Relaxed structures from a DFT study of these cases:
- N on O's site with added H near the interface of amorphous SiO2 on amorphous InGaZnO4 (model 2)
- N on O's site near the interface of amorphous SiO2 on amorphous InGaZnO4 (model 2)

They can include metastable forms and reference structures, such as a clean host or a free molecule. Learned potentials proposed many of the starting structures, and made any amorphous part.

A periodic cell (Ga20HIn20NO149Si35Zn20, charge +1, net moment 1 μB), relaxed in HSE06:
246
Lattice="11 0 0 0 11 0 0 0 26.7144" pbc="T T T"
In 8.348 5.695 0.046
O 6.955 1.414 0.14
In 0.001 9.045 0.069
O 3.539 9.075 0.123
Zn 9.014 1.152 0.201
O 7.225 3.907 0.538
Zn 10.715 3.513 0.609
O 6.729 6.874 0.735
Zn 5.872 0.096 0.914
O 6.819 9.44 0.912
O 9.75 10.559 0.982
Ga 2.548 10.542 1.091
Zn 2.692 7.591 1.224
O 9.79 7.864 1.349
Zn 2.341 2.591 1.721
O 3.985 6.282 1.725
O 4.232 0.034 1.792
O 9.509 2.403 1.755
O 1.473 9.19 1.807
O 0.985 4.094 2.025
O 1.634 0.873 2.145
O 9.056 5.34 2.064
Zn 10.732 6.533 2.317
In 8.518 9.239 2.259
Zn 10.561 0.757 2.417
In 7.908 3.441 2.588
In 5.755 6.666 2.593
O 3.485 3.356 3.011
O 1.501 6.846 2.953
In 2.864 5.288 3.202
O 6.608 2.045 3.393
O 7.473 7.656 3.46
Ga 4.554 10.281 3.468
O 8.926 10.82 3.535
Ga 1.627 8.605 3.627
O 6.769 5.09 3.658
O 3.522 8.781 3.743
In 0.087 3.627 3.82
Ga 8.505 6.001 3.804
O 6.346 10.207 3.783
Zn 4.809 2.422 4.02
Zn 1.911 0.823 4.227
O 0.163 1.654 4.235
Ga 7.364 0.678 4.399
O 9.162 4.061 4.383
O 4.455 6.281 4.438
O 10.075 6.715 4.426
O 3.85 0.645 4.492
O 0.914 10.014 4.618
Zn 10.092 0.118 5.132
O 1.535 4.664 5.101
Zn 6.877 8.7 5.116
Ga 5.752 5.169 5.337
Ga 3.706 7.736 5.457
O 8.612 1.339 5.642
O 4.581 3.677 5.612
O 1.773 7.792 5.564
O 5.018 9.025 5.985
Ga 2.776 3.639 6.124
In 0.251 6.348 6.107
O 8.293 9.565 6.133
O 6.149 0.979 6.249
O 6.65 6.745 6.181
O 2.366 1.832 6.294
In 9.008 3.241 6.378
O 7.059 4.248 6.42
In 4.291 0.088 6.499
Ga 1.091 9.486 6.465
O 10.986 10.975 6.919
O 3.927 6.709 7.048
O 9.564 5.304 7.113
Zn 6.132 2.709 7.242
Zn 7.827 0.382 7.263
Ga 7.756 5.804 7.345
O 2.685 9.913 7.267
Ga 0.883 1.493 7.388
O 10.84 2.997 7.402
Zn 5.531 7.754 7.49
O 10.88 8.345 7.5
Ga 9.066 8.853 7.59
O 2.773 4.134 7.887
O 8.025 2.277 8.121
O 1.029 6.116 8.223
Ga 2.93 5.958 8.358
O 8.307 7.386 8.402
O 4.405 0.629 8.582
Zn 10.942 4.516 8.585
Zn 3.306 2.521 8.849
O 8.35 10.124 8.796
O 5.387 3.091 8.988
O 1.633 1.451 9.078
O 7.17 5.297 9.089
O 5.405 8.723 9.074
In 3.547 9.722 9.151
Ga 0.63 7.809 9.277
O 2.545 7.783 9.575
Ga 8.566 2.7 9.792
O 4.109 5.751 9.82
Ga 5.621 4.674 9.89
Ga 8.71 6.188 9.862
Zn 9.795 10.616 10.022
O 0.409 9.544 10.114
O 9.931 1.539 10.197
O 9.454 4.391 10.164
In 7.032 8.994 10.264
In 5.257 1.369 10.379
O 10.38 7.011 10.424
Ga 0.675 2.003 10.506
O 3.682 2.669 10.834
O 1.027 3.807 10.873
O 3.459 10.6 11.031
O 7.317 2.155 11.084
Ga 3.671 7.1 11.111
O 7.875 7.171 11.2
O 6.059 10.647 11.281
O 8.678 9.781 11.532
Ga 2.733 3.94 11.652
O 5.884 4.78 11.727
In 1.559 10.133 11.726
Zn 10.517 4.542 11.904
O 5.274 7.865 11.859
O 0.879 1.099 12.081
O 2.93 5.721 12.249
In 9.619 8.023 12.24
O 2.711 8.315 12.269
In 7.574 0.426 12.428
Zn 6.835 3.389 12.629
In 6.644 6.438 12.746
In 4.408 9.669 12.683
O 10.781 6.211 13.006
Zn 1.543 7.097 13.191
O 0.281 8.966 13.3
O 2.604 3.433 13.419
O 6.149 1.838 13.477
O 8.051 4.634 13.538
O 10.316 3.354 13.583
O 8.208 7.488 13.834
O 2.327 10.532 13.78
In 1.02 2.046 13.877
H 10.56 5.984 13.94
O 8.809 0.576 13.955
O 5.528 10.487 14.162
In 3.457 5.073 14.276
O 5.252 6.225 14.387
Si 1.067 9.837 14.476
Si 9.142 3.979 14.554
Si 5.566 0.993 14.739
O 0.078 0.028 14.984
O 2.153 6.507 15.071
O 4.119 1.556 15.209
Si 9.454 10.869 15.208
Si 8.135 8.018 15.366
O 9.055 9.325 15.408
O 8.406 2.944 15.541
N 9.938 5.17 15.568
O 3.99 8.248 15.584
O 1.639 2.511 15.717
Si 5.266 7.26 15.672
O 6.558 8.191 15.694
O 1.404 8.904 15.739
O 6.544 1.144 16.03
Si 3.161 2.437 16.143
Si 2.5 7.774 16.052
O 3.899 3.999 16.159
Si 7.945 1.757 16.544
O 8.629 7.043 16.538
O 9.092 0.628 16.573
O 5.076 6.262 16.926
Si 9.449 5.789 17.123
Si 4.706 4.769 17.412
O 2.535 7.522 17.623
O 3.171 1.959 17.664
O 6.037 3.987 17.763
O 8.487 4.846 17.996
O 7.878 2.285 18.06
O 10.594 6.293 18.137
O 0.766 0.803 18.409
Si 7.441 3.752 18.541
O 3.727 4.806 18.662
Si 2.037 1.781 18.796
Si 2.605 7.933 19.191
O 1.428 3.201 19.26
O 9.892 9.794 19.254
O 3.021 9.469 19.432
Si 10.879 0.066 19.566
Si 10.888 6.59 19.72
O 1.176 7.547 19.805
O 2.92 1.087 19.961
O 3.699 7.053 19.96
O 7.318 3.817 20.134
Si 3.833 5.467 20.148
O 9.954 1.153 20.35
O 9.723 7.458 20.443
O 0.135 5.164 20.458
Si 2.59 10.608 20.512
Si 1.274 4.019 20.649
Si 9.318 9.018 20.605
O 0.994 10.515 20.614
O 5.271 5.267 20.772
O 2.66 4.784 21.007
O 7.731 9.075 20.961
Si 6.493 4.438 21.383
Si 9.421 0.614 21.793
O 1.004 2.912 21.79
O 9.854 10.007 21.829
O 7.804 0.555 21.903
O 3.23 10.468 21.955
O 7.391 5.452 22.218
Si 7.279 10.029 22.225
O 5.863 3.251 22.265
O 5.69 9.896 22.309
O 10.063 1.549 22.933
Si 4.428 10.607 23.004
Si 0.481 2.297 23.182
O 4.868 1.107 23.38
O 9.642 4.999 23.402
O 8.815 7.402 23.36
Si 8.274 5.874 23.499
Si 5.298 2.63 23.621
O 7.877 9.735 23.71
O 1.396 1.244 24.024
O 3.949 3.368 24.186
O 0.489 3.501 24.24
O 0.948 6.022 24.296
Si 8.886 8.653 24.385
O 3.924 9.902 24.351
Si 10.788 4.912 24.507
O 6.447 2.808 24.758
O 3.231 7.354 24.801
O 7.54 5.614 24.881
O 10.32 9.147 24.851
Si 2.071 6.39 25.398
Si 4.02 8.659 25.362
O 5.598 8.31 25.465
Si 1.209 1.29 25.649
Si 3.462 3.536 25.712
O 8.178 8.155 25.787
O 2.775 4.979 25.918
O 10.222 4.92 26.047
O 10.787 1.843 26.183
O 2.37 2.392 26.256
O 1.544 10.836 26.257
Si 6.347 2.873 26.375
Si 6.761 8.219 26.546
O 1.327 7.161 26.603
O 4.749 3.171 26.671

A periodic cell (Ga20HIn20NO149Si35Zn20), relaxed in HSE06:
246
Lattice="11 0 0 0 11 0 0 0 26.7144" pbc="T T T"
O 6.946 1.407 0.124
In 8.335 5.693 0.051
In 10.997 9.046 0.086
O 3.531 9.076 0.129
Zn 9.008 1.149 0.205
O 7.221 3.899 0.528
Zn 10.698 3.518 0.623
O 6.715 6.874 0.736
Zn 5.874 0.105 0.94
O 6.815 9.443 0.917
O 9.745 10.56 0.987
Ga 2.544 10.545 1.107
Zn 2.684 7.587 1.232
O 9.783 7.867 1.359
O 9.489 2.397 1.747
Zn 2.329 2.59 1.731
O 3.98 6.276 1.717
O 4.23 0.034 1.804
O 1.467 9.191 1.813
O 0.972 4.086 2.033
O 9.046 5.335 2.058
O 1.633 0.873 2.156
Zn 10.722 6.539 2.338
In 8.51 9.241 2.274
Zn 10.553 0.76 2.43
In 7.895 3.432 2.594
In 5.744 6.665 2.6
O 1.504 6.846 2.942
O 3.508 3.363 2.975
In 2.864 5.285 3.209
O 6.599 2.029 3.393
O 7.471 7.648 3.458
Ga 4.555 10.28 3.482
O 8.923 10.825 3.54
O 6.759 5.08 3.647
Ga 1.635 8.601 3.638
O 3.53 8.777 3.736
In 0.086 3.636 3.843
Ga 8.497 5.988 3.806
O 6.35 10.202 3.78
Zn 4.798 2.417 4.022
O 0.151 1.657 4.224
Zn 1.907 0.835 4.266
Ga 7.353 0.676 4.428
O 9.15 4.058 4.377
O 4.449 6.281 4.426
O 10.08 6.697 4.409
O 3.854 0.639 4.511
O 0.916 10.019 4.617
Zn 10.085 0.116 5.143
O 1.545 4.667 5.089
Zn 6.88 8.691 5.123
Ga 5.738 5.157 5.333
Ga 3.712 7.733 5.465
O 1.782 7.794 5.547
O 8.616 1.346 5.649
O 4.56 3.678 5.589
O 5.028 9.02 5.984
Ga 2.769 3.644 6.141
In 0.244 6.361 6.115
O 6.638 6.727 6.147
O 8.302 9.568 6.118
O 6.164 0.968 6.255
O 2.342 1.838 6.272
In 9.011 3.247 6.39
O 7.044 4.226 6.409
In 4.308 0.072 6.523
Ga 1.09 9.498 6.465
O 10.995 10.99 6.916
O 3.946 6.698 7.039
O 9.546 5.313 7.09
Zn 7.855 0.383 7.289
Zn 6.158 2.692 7.278
Ga 7.735 5.792 7.328
O 2.692 9.896 7.268
Ga 0.881 1.509 7.404
O 10.857 3.026 7.382
O 10.866 8.339 7.448
Zn 5.549 7.744 7.502
Ga 9.044 8.838 7.589
O 2.804 4.136 7.898
O 8.046 2.274 8.13
O 1.042 6.106 8.17
Ga 2.947 5.971 8.369
O 8.22 7.389 8.356
O 4.407 0.614 8.596
Zn 10.933 4.531 8.607
O 8.363 10.114 8.797
Zn 3.32 2.525 8.88
O 5.393 3.07 9.006
O 1.64 1.474 9.08
O 7.172 5.262 9.07
O 5.414 8.728 9.074
Ga 0.64 7.821 9.232
In 3.542 9.702 9.171
O 2.551 7.744 9.546
Ga 8.596 2.692 9.81
O 4.152 5.763 9.81
Ga 8.693 6.185 9.828
Ga 5.637 4.655 9.915
O 0.483 9.572 10.045
Zn 9.813 10.567 10.04
O 9.48 4.387 10.126
O 9.949 1.504 10.19
O 10.312 7.072 10.253
In 7.022 8.958 10.311
In 5.271 1.345 10.408
Ga 0.68 1.99 10.531
O 3.698 2.641 10.857
O 1.04 3.79 10.881
O 7.342 2.145 11.088
Ga 3.695 7.071 11.136
O 3.472 10.559 11.054
O 7.862 7.13 11.194
O 6.082 10.635 11.298
O 8.703 9.727 11.538
Ga 2.735 3.895 11.683
O 5.901 4.749 11.742
In 1.556 10.104 11.736
Zn 10.562 4.659 11.906
O 5.286 7.856 11.888
O 0.92 1.089 12.103
O 2.985 5.672 12.247
In 9.634 7.934 12.268
O 2.694 8.254 12.266
In 7.615 0.402 12.427
Zn 6.896 3.378 12.659
In 4.378 9.635 12.744
In 6.679 6.402 12.782
O 10.765 6.288 12.857
Zn 1.46 7.033 13.133
O 0.284 9.047 13.28
O 6.172 1.814 13.472
O 2.593 3.418 13.455
O 8.065 4.693 13.515
O 10.308 3.407 13.561
O 2.416 10.461 13.792
O 8.931 0.679 13.873
In 0.944 2.1 13.884
O 8.159 7.545 13.864
O 5.559 10.465 14.182
In 3.456 5.08 14.274
O 5.263 6.205 14.415
Si 1.109 9.836 14.469
Si 9.174 4.07 14.561
Si 5.602 0.976 14.745
O 0.14 0.046 14.985
O 2.126 6.475 15.09
O 4.161 1.541 15.234
Si 9.502 10.952 15.157
H 10.804 5.487 15.334
Si 8.141 8.084 15.391
O 8.97 9.457 15.366
O 8.294 3.044 15.467
O 3.99 8.207 15.602
O 1.639 2.44 15.725
N 9.989 5.03 15.727
Si 5.276 7.229 15.706
O 1.401 8.889 15.737
O 6.563 8.158 15.784
O 6.599 1.129 16.026
Si 2.488 7.75 16.048
Si 3.161 2.407 16.134
O 3.863 3.985 16.16
O 9.178 0.772 16.499
Si 7.975 1.842 16.491
O 8.774 7.221 16.58
O 5.077 6.22 16.955
Si 9.406 5.836 17.116
Si 4.652 4.739 17.424
O 2.515 7.512 17.628
O 3.17 1.958 17.671
O 5.929 3.896 17.832
O 8.279 4.997 17.909
O 7.933 2.371 18.014
O 10.534 6.238 18.208
O 0.76 0.799 18.424
Si 7.397 3.799 18.512
O 3.655 4.823 18.662
Si 2.033 1.781 18.797
Si 2.581 7.924 19.191
O 1.422 3.195 19.279
O 9.886 9.79 19.276
O 2.993 9.462 19.434
Si 10.871 0.068 19.578
Si 10.867 6.573 19.756
O 1.155 7.537 19.814
O 2.913 1.081 19.966
O 3.673 7.055 19.981
O 7.343 3.847 20.118
Si 3.812 5.467 20.147
O 9.941 1.152 20.361
O 0.138 5.159 20.518
O 9.722 7.457 20.498
Si 2.577 10.604 20.514
Si 9.316 9.017 20.627
O 0.981 10.521 20.635
Si 1.276 4.011 20.669
O 5.266 5.261 20.738
O 2.665 4.77 21.033
O 7.726 9.077 20.978
Si 6.494 4.448 21.361
Si 9.411 0.618 21.804
O 1.01 2.892 21.802
O 7.793 0.559 21.918
O 9.843 10.012 21.851
O 3.225 10.456 21.955
O 5.863 3.26 22.248
O 7.373 5.464 22.22
Si 7.274 10.03 22.24
O 5.686 9.892 22.325
O 10.051 1.554 22.945
Si 4.42 10.61 23.005
Si 0.474 2.293 23.191
O 4.857 1.116 23.359
O 9.627 5.001 23.407
O 8.803 7.404 23.372
Si 8.26 5.877 23.501
Si 5.295 2.638 23.603
O 7.871 9.739 23.727
O 1.386 1.239 24.034
O 3.947 3.374 24.174
O 0.48 3.505 24.24
O 0.938 6.025 24.296
Si 8.879 8.653 24.398
O 3.92 9.916 24.36
Si 10.777 4.914 24.509
O 6.444 2.806 24.743
O 3.222 7.366 24.796
O 7.526 5.615 24.884
O 10.315 9.143 24.864
Si 2.065 6.396 25.394
Si 4.013 8.668 25.367
O 5.591 8.318 25.468
Si 1.206 1.292 25.658
Si 3.459 3.539 25.703
O 8.169 8.152 25.797
O 2.775 4.984 25.904
O 10.212 4.921 26.048
O 10.784 1.847 26.188
O 2.367 2.398 26.25
O 1.544 10.84 26.267
Si 6.344 2.869 26.362
O 1.323 7.164 26.6
Si 6.752 8.223 26.554
O 4.748 3.171 26.654

A periodic cell (Ga20HIn20NO149Si35Zn20), relaxed in HSE06:
246
Lattice="11 0 0 0 11 0 0 0 26.7144" pbc="T T T"
In 8.324 5.681 0.025
In 10.991 9.048 0.066
O 3.529 9.079 0.118
Zn 8.996 1.156 0.202
O 6.937 1.407 0.151
O 7.2 3.904 0.538
Zn 10.699 3.516 0.613
O 6.701 6.862 0.716
Zn 5.869 0.084 0.936
O 6.832 9.437 0.895
O 9.744 10.566 0.972
Ga 2.536 10.549 1.097
Zn 2.682 7.598 1.232
O 9.786 7.881 1.354
O 9.486 2.408 1.738
Zn 2.318 2.593 1.738
O 3.979 6.283 1.713
O 4.224 0.032 1.796
O 1.465 9.195 1.806
O 0.967 4.095 2.025
O 9.043 5.346 2.043
O 1.63 0.873 2.151
Zn 10.725 6.545 2.317
In 8.516 9.255 2.265
Zn 10.555 0.771 2.417
In 7.9 3.446 2.593
In 5.745 6.67 2.588
O 1.501 6.855 2.936
O 3.483 3.362 3
In 2.86 5.295 3.2
O 6.602 2.05 3.395
O 7.471 7.66 3.437
Ga 4.555 10.285 3.477
O 8.923 10.848 3.522
O 6.763 5.095 3.644
Ga 1.634 8.61 3.631
O 3.531 8.78 3.727
In 0.087 3.65 3.838
Ga 8.503 6.007 3.793
O 6.354 10.219 3.763
Zn 4.801 2.422 4.021
O 0.145 1.67 4.207
Zn 1.912 0.856 4.265
Ga 7.361 0.694 4.418
O 9.154 4.085 4.378
O 4.445 6.286 4.426
O 10.081 6.715 4.407
O 3.867 0.642 4.514
O 0.92 10.033 4.607
Zn 10.082 0.127 5.126
O 1.541 4.695 5.081
Zn 6.887 8.701 5.101
Ga 5.745 5.172 5.325
Ga 3.713 7.739 5.458
O 1.787 7.806 5.541
O 8.627 1.382 5.636
O 4.576 3.687 5.586
O 5.034 9.031 5.962
Ga 2.776 3.66 6.103
In 0.246 6.377 6.118
O 6.635 6.758 6.135
O 8.331 9.579 6.06
O 2.315 1.867 6.201
O 6.178 0.985 6.255
In 9.014 3.293 6.394
O 7.043 4.259 6.417
In 4.339 0.063 6.519
Ga 1.099 9.522 6.451
O 10.998 0.015 6.901
O 9.537 5.374 7.123
O 3.952 6.726 7.053
Zn 7.881 0.435 7.269
Zn 6.16 2.715 7.287
Ga 7.721 5.835 7.33
O 2.703 9.907 7.257
Ga 0.872 1.556 7.351
O 10.866 3.089 7.375
O 10.88 8.356 7.431
Zn 5.546 7.782 7.499
Ga 9.062 8.855 7.536
O 2.833 4.133 7.864
O 8.041 2.325 8.116
O 1.073 6.135 8.187
Ga 2.968 5.948 8.361
O 8.171 7.469 8.363
O 4.41 0.644 8.592
Zn 10.961 4.559 8.669
O 8.416 10.167 8.729
Zn 3.357 2.53 8.846
O 1.666 1.502 9.005
O 5.439 3.061 9.05
O 7.144 5.321 9.069
O 5.411 8.803 9.051
Ga 0.659 7.85 9.23
In 3.511 9.752 9.177
O 2.577 7.779 9.595
Ga 8.592 2.728 9.799
O 4.107 5.717 9.846
Ga 8.687 6.21 9.826
Ga 5.638 4.664 9.934
Zn 9.913 10.603 9.946
O 0.581 9.612 10.017
O 9.965 1.544 10.061
O 9.449 4.421 10.15
O 10.279 7.148 10.199
In 7.12 8.997 10.164
Ga 0.685 2.052 10.422
In 5.229 1.341 10.463
O 3.668 2.683 10.833
O 1.017 3.865 10.774
O 7.402 2.139 11.124
Ga 3.614 7.11 11.135
O 3.489 10.647 11.065
O 7.839 7.175 11.174
O 6.127 10.605 11.275
O 8.782 9.776 11.426
Ga 2.707 3.987 11.602
O 5.96 4.727 11.761
O 5.243 7.796 11.829
In 1.561 10.17 11.79
O 0.847 1.129 11.962
Zn 10.562 4.613 11.986
O 2.903 5.751 12.234
In 9.606 7.961 12.242
In 7.707 0.408 12.361
O 2.7 8.39 12.359
In 4.527 9.617 12.594
Zn 6.907 3.35 12.737
O 10.754 6.32 12.78
In 6.629 6.421 12.753
Zn 1.398 7.134 13.196
O 0.223 9.077 13.288
O 6.117 1.73 13.389
O 2.576 3.475 13.365
O 10.35 3.236 13.525
O 8.093 4.538 13.71
In 1.122 1.974 13.819
O 8.112 7.497 13.82
O 1.992 10.886 13.904
O 8.327 10.857 14.141
O 5.222 10.473 14.25
In 3.387 5.122 14.258
O 5.21 6.23 14.407
Si 0.861 9.942 14.54
Si 9.245 3.809 14.616
Si 5.432 0.998 14.681
O 4.013 1.701 15.081
O 2.099 6.549 15.056
O 10.754 10.953 15.146
O 8.476 2.588 15.399
Si 8.099 7.778 15.418
Si 9.202 10.519 15.405
O 3.961 8.269 15.594
O 1.564 2.648 15.685
Si 5.221 7.267 15.694
O 9.161 8.937 15.738
O 1.393 8.976 15.705
O 6.55 8.141 15.764
N 10.103 4.67 15.853
O 6.328 1.214 16.017
H 0.007 4.229 16.006
Si 2.456 7.821 16.016
Si 3.088 2.511 16.103
O 3.827 4.058 16.177
O 8.418 6.558 16.398
Si 7.806 1.623 16.514
O 8.712 0.307 16.709
O 4.972 6.304 16.967
Si 9.443 5.56 17.14
Si 4.698 4.784 17.402
O 3.106 1.935 17.593
O 6.084 4.048 17.619
O 2.447 7.546 17.59
O 7.786 2.234 18.006
O 10.509 6.327 18.101
O 8.553 4.733 18.21
O 0.713 0.807 18.398
Si 7.385 3.693 18.525
O 3.818 4.714 18.727
Si 2.002 1.775 18.754
O 1.409 3.198 19.233
Si 2.543 7.922 19.155
O 9.871 9.788 19.264
O 2.966 9.453 19.425
Si 10.84 0.072 19.564
Si 10.825 6.584 19.678
O 1.124 7.53 19.792
O 2.9 1.079 19.908
O 3.651 7.034 19.896
O 7.087 3.714 20.099
Si 3.809 5.464 20.168
O 9.906 1.149 20.354
O 0.082 5.149 20.412
O 9.683 7.451 20.446
Si 2.56 10.613 20.487
Si 1.229 4.019 20.619
Si 9.291 9.011 20.606
O 0.964 10.547 20.618
O 5.199 5.334 20.918
O 2.601 4.798 20.993
O 7.703 9.078 20.967
Si 6.415 4.407 21.391
Si 9.398 0.606 21.802
O 0.968 2.909 21.768
O 9.828 9.998 21.835
O 7.782 0.55 21.937
O 3.217 10.49 21.925
O 7.425 5.356 22.179
Si 7.257 10.02 22.239
O 5.793 3.227 22.288
O 5.668 9.893 22.323
O 10.05 1.543 22.936
Si 4.393 10.595 23
Si 0.471 2.293 23.17
O 8.777 7.37 23.336
O 4.825 1.084 23.425
O 9.661 4.991 23.386
Si 8.271 5.829 23.468
Si 5.253 2.61 23.647
O 7.858 9.705 23.719
O 1.382 1.237 24.018
O 3.909 3.357 24.209
O 0.499 3.496 24.231
O 0.953 6.016 24.302
O 3.864 9.86 24.321
Si 8.869 8.612 24.372
Si 10.793 4.904 24.503
O 6.411 2.792 24.772
O 7.534 5.563 24.849
O 3.244 7.32 24.825
O 10.305 9.1 24.841
Si 2.064 6.378 25.415
Si 4.008 8.649 25.362
O 5.594 8.337 25.454
Si 1.187 1.285 25.644
Si 3.434 3.524 25.737
O 8.167 8.102 25.776
O 10.211 4.914 26.035
O 2.748 4.964 25.95
O 10.766 1.844 26.169
O 2.345 2.378 26.265
O 1.522 10.831 26.256
Si 6.322 2.862 26.389
Si 6.754 8.213 26.538
O 1.316 7.165 26.605
O 4.724 3.157 26.689

A periodic cell (Ga20HIn20NO149Si35Zn20, charge +4), relaxed in HSE06:
246
Lattice="11 0 0 0 11 0 0 0 26.7144" pbc="T T T"
In 8.346 5.707 0.045
In 0.01 9.032 0.04
O 3.514 9.032 0.125
Zn 9.01 1.168 0.199
O 6.964 1.429 0.163
Zn 10.747 3.514 0.548
O 7.211 3.912 0.546
O 6.715 6.873 0.752
Zn 5.849 0.099 0.863
O 6.768 9.43 0.91
O 9.741 10.564 1.017
Ga 2.554 10.485 1.09
Zn 2.672 7.541 1.19
O 9.763 7.869 1.298
Zn 2.373 2.519 1.693
O 3.945 6.232 1.726
O 9.573 2.415 1.804
O 1.471 9.141 1.817
O 4.235 10.994 1.795
O 1.042 4.052 1.968
O 9.079 5.335 2.036
O 1.64 0.815 2.172
In 8.451 9.183 2.236
Zn 10.723 6.567 2.283
Zn 10.557 0.682 2.445
In 7.894 3.422 2.548
In 5.716 6.635 2.581
O 1.47 6.805 3.009
O 3.433 3.264 3.083
In 2.82 5.215 3.154
O 6.627 2.013 3.383
O 7.437 7.628 3.441
Ga 4.588 10.22 3.453
O 8.964 10.759 3.505
O 6.766 5.06 3.627
Ga 1.661 8.576 3.622
In 0.03 3.497 3.659
Ga 8.488 5.989 3.745
O 3.551 8.722 3.77
O 6.383 10.158 3.811
Zn 4.827 2.354 4
O 0.132 1.546 4.194
Zn 1.935 0.78 4.273
O 9.176 4.046 4.33
O 10.018 6.793 4.341
Ga 7.359 0.655 4.399
O 3.896 0.575 4.5
O 4.438 6.202 4.461
O 0.956 9.945 4.668
O 1.507 4.58 5.028
Zn 6.939 8.648 5.143
Zn 10.078 10.948 5.157
Ga 5.782 5.127 5.312
Ga 3.738 7.659 5.48
O 8.65 1.27 5.607
O 4.632 3.605 5.629
O 1.798 7.718 5.628
In 0.291 6.246 5.85
Ga 2.786 3.552 6.013
O 5.056 8.949 6.005
O 8.413 9.53 6.127
O 6.199 0.945 6.231
O 2.305 1.771 6.186
O 6.681 6.742 6.158
In 9.02 3.189 6.291
O 7.125 4.25 6.391
Ga 1.167 9.429 6.52
In 4.38 10.989 6.479
O 9.668 5.286 6.925
O 10.994 10.906 6.925
O 3.945 6.669 7.132
Zn 6.126 2.721 7.176
Zn 7.863 0.373 7.258
Ga 0.874 1.446 7.349
Ga 7.861 5.826 7.25
O 2.753 9.907 7.307
O 10.81 2.925 7.36
Zn 5.564 7.696 7.525
Ga 9.207 8.885 7.614
O 0.015 8.401 7.689
O 2.739 4.013 7.795
O 8.019 2.256 8.094
Ga 2.941 5.771 8.331
O 8.56 7.317 8.312
Zn 10.946 4.528 8.366
O 1.105 6.084 8.43
O 4.489 0.666 8.568
Zn 3.32 2.429 8.787
O 8.388 10.118 8.808
O 5.424 3.196 8.927
O 1.65 1.357 9.028
O 7.088 5.48 8.999
O 5.444 8.755 9.059
In 3.622 9.789 9.192
Ga 0.667 7.741 9.37
Ga 8.63 2.737 9.726
Ga 5.606 4.782 9.825
Ga 8.653 6.216 9.823
O 9.464 4.463 9.949
O 3.953 5.694 9.925
O 2.486 8.027 9.858
Zn 9.744 10.742 10.089
O 10.007 1.619 10.16
In 5.41 1.514 10.295
In 7.009 9.166 10.267
Ga 0.769 2.005 10.475
O 0.062 9.33 10.501
O 10.484 6.834 10.636
O 3.713 2.618 10.751
O 1.194 3.779 10.842
O 7.395 2.223 11.071
O 7.92 7.355 11.088
O 3.445 10.562 11.109
Ga 3.571 7.176 11.241
Zn 10.901 5.061 11.334
O 6.021 10.775 11.308
Ga 2.921 4.018 11.548
O 8.582 9.992 11.602
O 5.945 4.894 11.655
In 1.595 9.975 11.73
O 5.253 7.929 11.873
O 0.931 0.992 11.989
In 9.676 8.286 12.079
O 2.835 5.757 12.319
Zn 6.966 3.533 12.53
In 7.503 0.523 12.565
O 2.74 8.326 12.577
In 6.704 6.569 12.654
In 4.486 9.74 12.742
O 3.021 3.353 13.293
O 8.275 4.785 13.288
O 10.82 5.638 13.312
Zn 1.451 7.002 13.444
O 6.221 2.093 13.533
O 0.296 8.796 13.472
O 10.372 3.088 13.553
In 1.672 1.776 13.687
H 9.794 2.3 13.698
O 8.299 7.665 13.681
O 2.268 10.639 13.835
Si 9.75 4.576 13.886
O 8.914 0.815 14.008
O 5.752 10.698 14.14
In 3.576 5.039 14.279
O 5.417 6.13 14.371
Si 1.093 9.78 14.565
Si 5.689 1.205 14.778
O 0.083 10.912 15.103
O 2.295 6.441 15.186
O 4.205 1.544 15.31
Si 8.299 8.029 15.258
Si 9.48 10.983 15.258
O 1.728 2.524 15.531
O 8.894 9.497 15.459
O 4.209 8.157 15.592
N 9.418 4.412 15.744
Si 5.434 7.103 15.704
O 8.767 3.296 15.753
O 6.788 7.935 15.803
O 1.635 8.887 15.77
O 6.719 1.541 16.024
O 9.146 6.923 16.106
Si 2.711 7.742 16.106
Si 3.17 2.437 16.186
O 3.888 3.976 16.22
O 9.194 0.84 16.607
Si 8.081 1.959 16.733
O 5.198 6.109 16.945
Si 9.267 5.708 17.146
Si 4.619 4.721 17.522
O 3.047 1.931 17.676
O 2.766 7.528 17.673
O 7.968 5.157 17.879
O 5.81 3.787 18.036
O 8.032 2.545 18.196
O 10.425 5.989 18.185
O 0.678 0.756 18.429
Si 7.284 3.9 18.677
O 3.568 4.925 18.686
Si 1.933 1.742 18.831
Si 2.562 7.92 19.236
O 1.334 3.173 19.271
O 9.813 9.742 19.258
O 2.974 9.447 19.503
Si 10.807 0.005 19.594
O 1.038 7.531 19.561
Si 10.816 6.51 19.721
O 2.832 1.065 19.985
O 7.385 3.993 20.25
Si 3.726 5.45 20.232
O 3.488 7.03 20.191
O 9.881 1.097 20.366
O 9.647 7.391 20.41
O 0.149 5.156 20.535
Si 9.239 8.956 20.608
O 0.922 10.459 20.637
Si 2.518 10.592 20.566
Si 1.228 3.947 20.693
O 5.217 5.263 20.726
O 7.653 9.005 20.96
O 2.645 4.63 21.083
Si 6.438 4.54 21.463
Si 9.343 0.552 21.805
O 0.909 2.817 21.79
O 9.776 9.94 21.833
O 7.725 0.502 21.873
O 3.139 10.499 22.018
Si 7.188 9.983 22.204
O 5.847 3.305 22.295
O 7.256 5.611 22.296
O 5.598 9.859 22.279
O 9.988 1.462 22.963
Si 4.383 10.609 23.015
Si 0.399 2.227 23.194
O 4.878 1.101 23.364
O 9.556 4.99 23.392
O 8.863 7.425 23.407
Si 8.235 5.931 23.535
Si 5.282 2.626 23.626
O 7.776 9.713 23.701
O 1.347 1.204 24.039
O 3.923 3.342 24.194
O 0.397 3.458 24.222
O 0.904 5.985 24.269
Si 8.836 8.702 24.395
O 3.911 9.915 24.386
Si 10.728 4.886 24.471
O 6.427 2.808 24.771
O 3.175 7.345 24.785
O 7.503 5.667 24.918
O 10.244 9.278 24.875
Si 3.987 8.635 25.348
Si 2.025 6.36 25.369
O 5.556 8.261 25.46
Si 1.188 1.251 25.656
Si 3.437 3.518 25.715
O 8.147 8.19 25.801
O 2.731 4.955 25.911
O 10.193 4.907 26.026
O 10.773 1.813 26.204
O 2.356 2.353 26.264
O 1.513 10.798 26.284
Si 6.328 2.879 26.381
Si 6.721 8.204 26.538
O 1.281 7.137 26.586
O 4.725 3.162 26.688
